Relaxed structures from a DFT study of the gas-phase reaction H2O + Si(OH)3(Si(OH)3) → SiH(OH)3 + Si(OH)4; second reactant: a molecular model of an oxygen vacancy, surface modeled: silica

They can include metastable forms and fragments. Learned potentials proposed many of the starting structures.

The products' complex (8 H, 7 O and 2 Si atoms, singlet), relaxed in ωB97X-D3(BJ):
17
pbc="F F F"
O 0.22 -1.348 -1.317
H -1.561 -0.796 2.604
H 0.436 -2.261 -1.532
O 2.079 -0.451 0.512
H 1.491 -0.076 1.19
Si 1.497 -0.35 -0.996
O 0.908 1.171 -1.2
H 0.446 1.351 -2.025
O 2.67 -0.78 -2.044
H 3.574 -0.554 -1.805
Si -1.679 0.211 1.535
O -0.187 0.92 1.503
H -0.021 1.524 0.765
O -2.083 -0.405 0.077
H -1.393 -0.855 -0.438
O -2.853 1.288 1.914
H -3.545 1.41 1.256

The reactants' complex (8 H, 7 O and 2 Si atoms, singlet), relaxed in ωB97X-D3(BJ):
17
pbc="F F F"
O 0.974 -0.931 2.584
H 0.9 -1.888 2.678
H 0.074 -0.624 2.355
O -1.358 0.12 1.447
H -2.13 0.479 1.899
Si -1.229 0.497 -0.167
O -2.221 -0.416 -1.111
H -1.787 -1.177 -1.516
O -1.774 2.046 -0.255
H -2.082 2.341 -1.118
Si 0.954 0.07 -0.857
O 0.721 -1.42 -1.537
H 1.45 -1.803 -2.037
O 1.452 1.089 -2.05
H 2.088 1.76 -1.78
O 2.099 0.125 0.298
H 1.868 -0.267 1.166
